Relaxed structures: P-3m1 CaCd2Sb2(0001) on Fm-3m BaO(100)

5 cells of CaCd2Sb2(0001) on 6 of BaO(100), with [1-100] along [011]; the film is strained by +0.3% and −3.5% in the plane and +1.2% along its normal. The learned potential PET-MAD placed the film on the substrate, for up to three pairs of terminations. DFT then relaxed up to 6 Å on each side of the interface, with the rest of the substrate held and the rest of the film rigid, and the same atoms of each slab alone.

The interface (42 Ba, 15 Ca, 30 Cd, 42 O and 30 Sb atoms), relaxed in r2SCAN+rVV10:
159
Lattice="-7.8013 0 0 -3.9007 -11.702 0 0 0 53.76" pbc="T T F"
Ba -7.802 -7.803 6.995
Ba -3.901 -7.803 6.995
Ba -7.802 -3.902 6.995
Ba -3.901 -3.902 6.995
Ba -3.901 -0.001 6.995
Ba 0 -0.001 6.995
O -9.757 -9.76 7.133
O -5.856 -9.76 7.133
O -5.856 -5.859 7.133
O -1.955 -5.859 7.133
O -5.856 -1.959 7.133
O -1.955 -1.959 7.133
O -7.809 -11.698 9.666
O -3.908 -11.698 9.666
Ba -9.749 -9.748 9.725
Ba -5.848 -9.748 9.725
O -7.809 -7.797 9.666
O -3.908 -7.797 9.666
Ba -9.749 -5.847 9.725
Ba -5.848 -5.847 9.725
O -7.809 -3.897 9.666
O -3.908 -3.897 9.666
Ba -5.848 -1.947 9.725
Ba -1.947 -1.947 9.725
O -9.752 -9.752 12.505
O -5.851 -9.752 12.505
Ba -7.801 -7.801 12.505
Ba -3.901 -7.801 12.505
O -5.851 -5.851 12.505
O -1.95 -5.851 12.505
Ba -7.801 -3.901 12.505
Ba -3.901 -3.901 12.505
O -5.851 -1.95 12.505
O -1.95 -1.95 12.505
Ba -3.901 0 12.505
Ba 0 0 12.505
Ba -9.752 -9.752 15.263
Ba -5.851 -9.752 15.263
O -7.801 -7.801 15.263
O -3.901 -7.801 15.263
Ba -5.851 -5.851 15.263
Ba -1.95 -5.851 15.263
O -7.801 -3.901 15.263
O -3.901 -3.901 15.263
Ba -5.851 -1.95 15.263
Ba -1.95 -1.95 15.263
O -3.901 0 15.263
O 0 0 15.263
O -9.752 -9.752 18.021
O -5.851 -9.752 18.021
Ba -7.801 -7.801 18.021
Ba -3.901 -7.801 18.021
O -5.851 -5.851 18.021
O -1.95 -5.851 18.021
Ba -7.801 -3.901 18.021
Ba -3.901 -3.901 18.021
O -5.851 -1.95 18.021
O -1.95 -1.95 18.021
Ba -3.901 0 18.021
Ba 0 0 18.021
Ba -5.817 -9.783 20.73
Ba -1.914 -1.92 20.731
O -7.853 -11.7 20.794
Ba -9.748 -9.779 20.811
O -7.84 -7.767 20.808
O -3.856 -7.771 20.84
Ba -5.838 -5.867 20.81
Ba -9.739 -5.834 20.811
O -7.756 -3.929 20.843
O -3.938 -3.932 20.809
Ba -5.846 -1.922 20.812
O -7.737 0 20.819
O -5.865 -9.79 23.21
O -1.967 -1.904 23.211
Ba -7.739 -7.931 23.499
Ba -3.873 -7.825 23.541
Ba -7.767 -3.879 23.545
Ba -3.835 -3.766 23.499
Ba -7.709 -11.699 23.585
O -9.746 -9.747 23.608
O -5.888 -6.066 23.612
O -1.985 -5.632 23.613
O -5.844 -1.95 23.608
Ba -0.082 0 23.699
Cd -9.745 -9.53 25.932
Cd -5.93 -6.502 25.91
Cd -2.033 -5.201 25.909
Cd -5.842 -2.166 25.932
Cd -5.745 -11.698 26.848
Sb -4.584 -9.165 26.86
Sb -8.484 -2.526 26.86
Sb -8.393 -7.22 27.029
Sb -4.494 -4.476 27.027
Sb -8.483 -11.698 27.137
Ca -3.253 -6.997 28.85
Ca -7.154 -4.699 28.848
Ca -10.988 -11.7 28.939
Ca -7.116 -9.335 28.955
Ca -3.215 -2.361 28.954
Sb -5.839 -11.699 30.701
Sb -9.753 -9.349 30.724
Sb -5.843 -7.01 30.721
Sb -1.942 -4.686 30.721
Sb -5.852 -2.348 30.724
Cd -8.485 -11.698 31.757
Cd -4.584 -9.358 31.757
Cd -8.485 -7.018 31.757
Cd -4.584 -4.677 31.757
Cd -8.485 -2.337 31.757
Cd -5.805 -11.697 33.698
Cd -9.706 -9.356 33.698
Cd -5.805 -7.016 33.698
Cd -1.904 -4.675 33.698
Cd -5.805 -2.335 33.698
Sb -8.438 -11.696 34.75
Sb -4.537 -9.356 34.75
Sb -8.438 -7.016 34.75
Sb -4.537 -4.675 34.75
Sb -8.438 -2.335 34.75
Ca -11.045 -11.698 36.564
Ca -7.145 -9.357 36.564
Ca -3.244 -7.017 36.564
Ca -7.145 -4.677 36.564
Ca -3.244 -2.336 36.564
Sb -5.852 -11.697 38.379
Sb -9.753 -9.357 38.379
Sb -5.852 -7.016 38.379
Sb -1.951 -4.676 38.379
Sb -5.852 -2.336 38.379
Cd -8.485 -11.698 39.429
Cd -4.584 -9.358 39.429
Cd -8.485 -7.018 39.429
Cd -4.584 -4.677 39.429
Cd -8.485 -2.337 39.429
Cd -5.805 -11.697 41.37
Cd -9.706 -9.356 41.37
Cd -5.805 -7.016 41.37
Cd -1.904 -4.675 41.37
Cd -5.805 -2.335 41.37
Sb -8.438 -11.696 42.422
Sb -4.537 -9.356 42.422
Sb -8.438 -7.016 42.422
Sb -4.537 -4.675 42.422
Sb -8.438 -2.335 42.422
Ca -11.064 -11.698 44.218
Ca -7.163 -9.358 44.218
Ca -3.263 -7.018 44.218
Ca -7.163 -4.677 44.218
Ca -3.263 -2.337 44.218
Sb -5.858 -11.697 46.195
Sb -9.759 -9.357 46.195
Sb -5.858 -7.016 46.195
Sb -1.957 -4.676 46.195
Sb -5.858 -2.336 46.195
Cd -8.503 -11.7 46.798
Cd -4.603 -9.36 46.798
Cd -8.503 -7.019 46.798
Cd -4.603 -4.679 46.798
Cd -8.503 -2.339 46.798

The strained slab of P-3m1 CaCd2Sb2(0001) alone (15 Ca, 30 Cd and 30 Sb atoms), relaxed in r2SCAN+rVV10:
75
Lattice="-7.8013 0 0 -3.9007 -11.702 0 0 0 33.6" pbc="T T F"
Cd -5.74 -11.699 6.571
Cd -9.642 -9.358 6.571
Cd -5.741 -7.018 6.57
Cd -1.84 -4.678 6.571
Cd -5.741 -2.337 6.571
Sb -8.386 -11.698 7.194
Sb -4.485 -9.357 7.194
Sb -8.386 -7.017 7.195
Sb -4.485 -4.677 7.194
Sb -8.386 -2.336 7.195
Ca -10.978 -11.7 9.138
Ca -7.077 -9.359 9.137
Ca -3.177 -7.019 9.138
Ca -7.077 -4.679 9.138
Ca -3.177 -2.338 9.137
Sb -5.801 -11.7 10.947
Sb -9.702 -9.36 10.947
Sb -5.801 -7.019 10.947
Sb -1.9 -4.679 10.947
Sb -5.801 -2.338 10.947
Cd -8.44 -11.699 11.984
Cd -4.539 -9.359 11.984
Cd -8.44 -7.019 11.984
Cd -4.539 -4.678 11.984
Cd -8.44 -2.338 11.984
Cd -5.76 -11.697 13.925
Cd -9.661 -9.357 13.925
Cd -5.76 -7.017 13.925
Cd -1.859 -4.676 13.925
Cd -5.76 -2.336 13.925
Sb -8.393 -11.697 14.977
Sb -4.492 -9.357 14.977
Sb -8.393 -7.016 14.977
Sb -4.492 -4.676 14.977
Sb -8.393 -2.336 14.977
Ca -11.001 -11.699 16.791
Ca -7.1 -9.358 16.791
Ca -3.199 -7.018 16.791
Ca -7.1 -4.678 16.791
Ca -3.199 -2.337 16.791
Sb -5.807 -11.698 18.606
Sb -9.708 -9.358 18.606
Sb -5.807 -7.017 18.606
Sb -1.907 -4.677 18.606
Sb -5.807 -2.337 18.606
Cd -8.44 -11.699 19.656
Cd -4.539 -9.359 19.656
Cd -8.44 -7.019 19.656
Cd -4.539 -4.678 19.656
Cd -8.44 -2.338 19.656
Cd -5.76 -11.697 21.597
Cd -9.661 -9.357 21.597
Cd -5.76 -7.017 21.597
Cd -1.859 -4.676 21.597
Cd -5.76 -2.336 21.597
Sb -8.393 -11.697 22.649
Sb -4.492 -9.357 22.649
Sb -8.393 -7.016 22.649
Sb -4.492 -4.676 22.649
Sb -8.393 -2.336 22.649
Ca -11.019 -11.699 24.445
Ca -7.119 -9.359 24.445
Ca -3.218 -7.019 24.445
Ca -7.119 -4.678 24.445
Ca -3.218 -2.338 24.445
Sb -5.813 -11.698 26.422
Sb -9.714 -9.358 26.422
Sb -5.813 -7.017 26.422
Sb -1.913 -4.677 26.422
Sb -5.813 -2.337 26.422
Cd -4.558 -9.361 27.025
Cd -8.458 -7.02 27.025
Cd -4.558 -4.68 27.025
Cd -8.458 -2.34 27.025
Cd -4.558 0.001 27.025
